Relaxed surfaces of Ac5S4Ru (P63/mmc)

Miller indices refer to the conventional cell with roughly a = 4.2 Å, c = 37.4 Å. A slab's termination, or an adsorbate's site, needn't be the most stable one. Unless it was free, the lattice is the bulk crystal's, which may come from another functional.

A (10-13) slab (30 Ac, 6 Ru and 24 S atoms), relaxed in RPBE with the first 43 atoms held:
60
Lattice="4.2915 0 0 2.1458 38.9717 0 0 0 29.5551" pbc="T T F"
S 2.146 37.15 11.137
Ac 4.292 15.764 11.216
S 4.292 33.35 11.295
Ru 4.292 25.419 11.513
S 2.146 29.575 11.461
S 2.146 13.687 11.889
Ac 2.146 23.315 12.178
Ac 4.292 11.626 12.566
Ac 4.292 3.652 12.771
S 4.292 20.908 12.752
Ac 4.292 38.503 12.834
Ac 2.146 34.719 12.997
S 2.146 9.558 13.242
Ac 2.146 26.813 13.222
Ac 4.292 30.934 13.16
Ac 2.146 18.84 13.427
Ac 4.292 7.15 13.816
S 4.292 16.779 14.105
S 4.292 0.89 14.533
Ru 2.146 5.047 14.481
S 4.292 36.087 14.698
Ac 2.146 14.701 14.778
S 2.146 32.287 14.857
S 4.292 28.512 15.022
Ru 2.146 24.355 15.074
S 4.292 12.624 15.45
Ac 4.292 22.252 15.739
Ac 2.146 10.562 16.128
Ac 2.146 2.589 16.333
S 2.146 19.845 16.313
Ac 2.146 37.439 16.395
Ac 4.292 33.655 16.558
Ac 2.146 29.871 16.721
S 4.292 8.494 16.803
Ac 4.292 25.75 16.784
Ac 4.292 17.776 16.989
Ac 2.146 6.087 17.377
S 2.146 15.715 17.666
Ru 4.292 3.983 18.042
S 4.292 38.799 18.094
Ac 4.292 13.638 18.339
S 2.146 35.024 18.26
S 4.292 31.223 18.418
S 4.291 30.579 8.109
Ac 4.292 24.023 8.723
S 2.146 21.744 9.131
Ac 2.146 31.949 9.44
Ac 4.291 35.709 9.57
Ac 4.292 28.079 9.715
Ac 4.292 19.836 10.012
Ru 2.146 25.704 10.237
S 2.146 17.722 10.353
S 2.146 11.68 19.202
Ru 2.145 3.672 19.325
Ac 4.291 9.566 19.541
Ac 4.291 1.331 19.868
Ac 4.291 36.436 19.948
S 2.145 7.652 20.412
Ac 4.292 5.372 20.825
S 2.146 37.694 21.378

A (10-13) slab (30 Ac, 6 Ru and 24 S atoms), relaxed in RPBE with the first 49 atoms held:
60
Lattice="4.2915 0 0 2.1458 38.9717 0 0 0 29.5551" pbc="T T F"
S 4.291 30.579 6.859
Ac 4.292 24.023 7.473
S 2.146 21.744 7.881
Ac 2.146 31.949 8.19
Ac 4.291 35.709 8.32
Ac 4.292 28.079 8.465
Ac 4.292 19.836 8.762
Ru 2.146 25.704 8.987
S 2.146 17.722 9.103
S 2.146 37.15 9.887
Ac 4.292 15.764 9.966
S 4.292 33.35 10.045
S 2.146 29.575 10.211
Ru 4.292 25.419 10.263
S 2.146 13.687 10.639
Ac 2.146 23.315 10.928
Ac 4.292 11.626 11.316
Ac 4.292 3.652 11.521
S 4.292 20.908 11.502
Ac 4.292 38.503 11.584
Ac 2.146 34.719 11.747
Ac 4.292 30.934 11.91
S 2.146 9.558 11.992
Ac 2.146 26.813 11.972
Ac 2.146 18.84 12.177
Ac 4.292 7.15 12.566
S 4.292 16.779 12.855
Ru 2.146 5.047 13.231
S 4.292 0.89 13.283
S 4.292 36.087 13.448
Ac 2.146 14.701 13.528
S 2.146 32.287 13.607
Ru 2.146 24.355 13.824
S 4.292 28.512 13.772
S 4.292 12.624 14.2
Ac 4.292 22.252 14.489
Ac 2.146 10.562 14.878
Ac 2.146 2.589 15.083
S 2.146 19.845 15.063
Ac 2.146 37.439 15.145
Ac 4.292 33.655 15.308
Ac 4.292 25.75 15.534
Ac 2.146 29.871 15.471
S 4.292 8.494 15.553
Ac 4.292 17.776 15.739
Ac 2.146 6.087 16.127
S 2.146 15.715 16.416
Ru 4.292 3.983 16.792
S 4.292 38.799 16.844
S 4.292 31.163 16.881
Ac 4.292 13.58 16.953
S 2.146 35.019 17.061
S 2.146 11.659 17.91
Ru 2.145 3.672 18.079
Ac 4.291 9.554 18.287
Ac 4.291 1.337 18.62
Ac 4.291 36.463 18.712
S 2.145 7.648 19.161
Ac 4.292 5.364 19.577
S 2.146 37.713 20.15

A (10-13) slab (30 Ac, 6 Ru and 24 S atoms), relaxed in RPBE with the first 48 atoms held:
60
Lattice="4.2915 0 0 2.1458 38.9717 0 0 0 29.5551" pbc="T T F"
S 2.146 37.694 6.927
Ac 4.292 5.372 7.48
S 2.145 7.652 7.893
Ac 4.291 1.331 8.437
Ac 4.291 36.436 8.357
Ac 4.291 9.566 8.764
Ru 2.145 3.672 8.98
S 2.146 11.68 9.103
S 4.292 31.223 9.887
Ac 4.292 13.638 9.966
S 2.146 35.024 10.045
S 4.292 38.799 10.211
Ru 4.292 3.983 10.263
S 2.146 15.715 10.639
Ac 2.146 6.087 10.928
Ac 4.292 17.776 11.316
S 4.292 8.494 11.502
Ac 4.292 25.75 11.521
Ac 2.146 29.871 11.584
Ac 4.292 33.655 11.747
Ac 2.146 37.439 11.91
Ac 2.146 2.589 11.972
S 2.146 19.845 11.992
Ac 2.146 10.562 12.177
Ac 4.292 22.252 12.566
S 4.292 12.624 12.855
Ru 2.146 24.355 13.231
S 4.292 28.512 13.283
S 2.146 32.287 13.448
Ac 2.146 14.701 13.528
S 4.292 36.087 13.607
S 4.292 0.89 13.772
Ru 2.146 5.047 13.824
S 4.292 16.779 14.2
Ac 4.292 7.15 14.489
Ac 2.146 18.84 14.878
S 2.146 9.558 15.063
Ac 2.146 26.813 15.083
Ac 4.292 30.934 15.145
Ac 2.146 34.719 15.308
Ac 4.292 3.652 15.534
Ac 4.292 38.503 15.471
S 4.292 20.908 15.553
Ac 4.292 11.626 15.739
Ac 2.146 23.315 16.127
S 2.146 13.687 16.416
Ru 4.292 25.419 16.792
S 2.146 29.575 16.844
Ac 4.291 15.822 16.953
S 4.291 33.305 17.029
S 2.146 37.284 17.226
S 2.146 17.744 17.907
Ru 2.146 25.704 18.073
Ac 4.292 19.849 18.289
Ac 4.292 28.076 18.592
Ac 4.291 35.721 18.688
Ac 2.146 31.935 18.884
S 2.146 21.749 19.176
Ac 4.291 24.033 19.587
S 4.291 30.567 20.214

A (10-13) slab with N added as an adsorbate (60 Ac, 1 N, 12 Ru and 48 S atoms), relaxed in RPBE with the first 96 atoms held:
121
Lattice="8.583 0 0 2.1458 38.9717 0 0 0 29.5551" pbc="T T F"
S 2.146 37.694 6.927
S 6.437 37.694 6.927
Ac 4.292 5.372 7.48
Ac 8.583 5.372 7.48
S 2.145 7.652 7.893
S 6.437 7.652 7.893
Ac 4.291 1.331 8.437
Ac 8.582 1.331 8.437
Ac 4.291 36.436 8.357
Ac 8.583 36.436 8.357
Ac 4.291 9.566 8.764
Ac 8.583 9.566 8.764
Ru 2.145 3.672 8.98
Ru 6.437 3.672 8.98
S 2.146 11.68 9.103
S 6.437 11.68 9.103
S 4.292 31.223 9.887
S 8.583 31.223 9.887
Ac 4.292 13.638 9.966
Ac 8.583 13.638 9.966
S 2.146 35.024 10.045
S 6.437 35.024 10.045
S 4.292 38.799 10.211
S 8.583 38.799 10.211
Ru 4.292 3.983 10.263
Ru 8.583 3.983 10.263
S 2.146 15.715 10.639
S 6.437 15.715 10.639
Ac 2.146 6.087 10.928
Ac 6.437 6.087 10.928
Ac 4.292 17.776 11.316
Ac 8.583 17.776 11.316
S 4.292 8.494 11.502
S 8.583 8.494 11.502
Ac 4.292 25.75 11.521
Ac 8.583 25.75 11.521
Ac 2.146 29.871 11.584
Ac 6.437 29.871 11.584
Ac 4.292 33.655 11.747
Ac 8.583 33.655 11.747
Ac 2.146 37.439 11.91
Ac 6.437 37.439 11.91
Ac 2.146 2.589 11.972
Ac 6.437 2.589 11.972
S 2.146 19.845 11.992
S 6.437 19.845 11.992
Ac 2.146 10.562 12.177
Ac 6.437 10.562 12.177
Ac 4.292 22.252 12.566
Ac 8.583 22.252 12.566
S 4.292 12.624 12.855
S 8.583 12.624 12.855
Ru 2.146 24.355 13.231
Ru 6.437 24.355 13.231
S 4.292 28.512 13.283
S 8.583 28.512 13.283
S 2.146 32.287 13.448
S 6.437 32.287 13.448
Ac 2.146 14.701 13.528
Ac 6.437 14.701 13.528
S 4.292 36.087 13.607
S 8.583 36.087 13.607
S 4.292 0.89 13.772
S 8.583 0.89 13.772
Ru 2.146 5.047 13.824
Ru 6.437 5.047 13.824
S 4.292 16.779 14.2
S 8.583 16.779 14.2
Ac 4.292 7.15 14.489
Ac 8.583 7.15 14.489
Ac 2.146 18.84 14.878
Ac 6.437 18.84 14.878
S 2.146 9.558 15.063
S 6.437 9.558 15.063
Ac 2.146 26.813 15.083
Ac 6.437 26.813 15.083
Ac 4.292 30.934 15.145
Ac 8.583 30.934 15.145
Ac 2.146 34.719 15.308
Ac 6.437 34.719 15.308
Ac 4.292 3.652 15.534
Ac 8.583 3.652 15.534
Ac 4.292 38.503 15.471
Ac 8.583 38.503 15.471
S 4.292 20.908 15.553
S 8.583 20.908 15.553
Ac 4.292 11.626 15.739
Ac 8.583 11.626 15.739
Ac 2.146 23.315 16.127
Ac 6.437 23.315 16.127
S 2.146 13.687 16.416
S 6.437 13.687 16.416
Ru 4.292 25.419 16.792
Ru 8.583 25.419 16.792
S 2.146 29.575 16.844
S 6.437 29.575 16.844
Ac 4.291 15.83 16.949
Ac 8.583 15.83 16.949
S 4.309 33.346 17.06
S 8.565 33.345 17.06
S 6.437 37.182 17.219
S 2.146 37.244 17.257
S 2.146 17.748 17.91
S 6.437 17.748 17.91
Ru 2.146 25.721 18.077
Ru 6.438 25.724 18.057
Ac 4.292 19.848 18.286
Ac 8.583 19.848 18.286
Ac 4.273 28.099 18.603
Ac 8.603 28.099 18.603
Ac 6.437 31.901 18.922
Ac 4.122 35.654 18.992
Ac 8.751 35.654 18.99
Ac 2.146 32.154 19.069
S 2.146 21.759 19.169
S 6.438 21.758 19.17
Ac 4.29 24.041 19.578
Ac 8.584 24.041 19.578
N 2.145 34.568 19.563
S 4.299 30.575 20.248
S 8.575 30.575 20.248

A (10-13) slab (60 Ac, 12 Ru and 48 S atoms), relaxed in RPBE with the first 96 atoms held:
120
Lattice="8.583 0 0 2.1458 38.9717 0 0 0 29.5551" pbc="T T F"
S 2.146 37.694 6.927
S 6.437 37.694 6.927
Ac 4.292 5.372 7.48
Ac 8.583 5.372 7.48
S 2.145 7.652 7.893
S 6.437 7.652 7.893
Ac 4.291 1.331 8.437
Ac 8.582 1.331 8.437
Ac 4.291 36.436 8.357
Ac 8.583 36.436 8.357
Ac 4.291 9.566 8.764
Ac 8.583 9.566 8.764
Ru 2.145 3.672 8.98
Ru 6.437 3.672 8.98
S 2.146 11.68 9.103
S 6.437 11.68 9.103
S 4.292 31.223 9.887
S 8.583 31.223 9.887
Ac 4.292 13.638 9.966
Ac 8.583 13.638 9.966
S 2.146 35.024 10.045
S 6.437 35.024 10.045
S 4.292 38.799 10.211
S 8.583 38.799 10.211
Ru 4.292 3.983 10.263
Ru 8.583 3.983 10.263
S 2.146 15.715 10.639
S 6.437 15.715 10.639
Ac 2.146 6.087 10.928
Ac 6.437 6.087 10.928
Ac 4.292 17.776 11.316
Ac 8.583 17.776 11.316
S 4.292 8.494 11.502
S 8.583 8.494 11.502
Ac 4.292 25.75 11.521
Ac 8.583 25.75 11.521
Ac 2.146 29.871 11.584
Ac 6.437 29.871 11.584
Ac 4.292 33.655 11.747
Ac 8.583 33.655 11.747
Ac 2.146 37.439 11.91
Ac 6.437 37.439 11.91
Ac 2.146 2.589 11.972
Ac 6.437 2.589 11.972
S 2.146 19.845 11.992
S 6.437 19.845 11.992
Ac 2.146 10.562 12.177
Ac 6.437 10.562 12.177
Ac 4.292 22.252 12.566
Ac 8.583 22.252 12.566
S 4.292 12.624 12.855
S 8.583 12.624 12.855
Ru 2.146 24.355 13.231
Ru 6.437 24.355 13.231
S 4.292 28.512 13.283
S 8.583 28.512 13.283
S 2.146 32.287 13.448
S 6.437 32.287 13.448
Ac 2.146 14.701 13.528
Ac 6.437 14.701 13.528
S 4.292 36.087 13.607
S 8.583 36.087 13.607
S 4.292 0.89 13.772
S 8.583 0.89 13.772
Ru 2.146 5.047 13.824
Ru 6.437 5.047 13.824
S 4.292 16.779 14.2
S 8.583 16.779 14.2
Ac 4.292 7.15 14.489
Ac 8.583 7.15 14.489
Ac 2.146 18.84 14.878
Ac 6.437 18.84 14.878
S 2.146 9.558 15.063
S 6.437 9.558 15.063
Ac 2.146 26.813 15.083
Ac 6.437 26.813 15.083
Ac 4.292 30.934 15.145
Ac 8.583 30.934 15.145
Ac 2.146 34.719 15.308
Ac 6.437 34.719 15.308
Ac 4.292 3.652 15.534
Ac 8.583 3.652 15.534
Ac 4.292 38.503 15.471
Ac 8.583 38.503 15.471
S 4.292 20.908 15.553
S 8.583 20.908 15.553
Ac 4.292 11.626 15.739
Ac 8.583 11.626 15.739
Ac 2.146 23.315 16.127
Ac 6.437 23.315 16.127
S 2.146 13.687 16.416
S 6.437 13.687 16.416
Ru 4.292 25.419 16.792
Ru 8.583 25.419 16.792
S 2.146 29.575 16.844
S 6.437 29.575 16.844
Ac 4.291 15.829 16.949
Ac 8.583 15.829 16.949
S 4.291 33.299 17.028
S 8.583 33.299 17.028
S 2.146 37.298 17.229
S 6.437 37.298 17.23
S 2.146 17.746 17.911
S 6.437 17.746 17.91
Ru 2.146 25.708 18.07
Ru 6.438 25.707 18.069
Ac 4.292 19.846 18.287
Ac 8.582 19.846 18.287
Ac 4.292 28.082 18.591
Ac 8.584 28.082 18.591
Ac 4.291 35.723 18.671
Ac 8.584 35.723 18.671
Ac 2.146 31.93 18.881
Ac 6.437 31.93 18.881
S 2.146 21.753 19.176
S 6.437 21.753 19.177
Ac 4.291 24.031 19.583
Ac 8.583 24.031 19.583
S 4.291 30.57 20.217
S 8.583 30.57 20.217
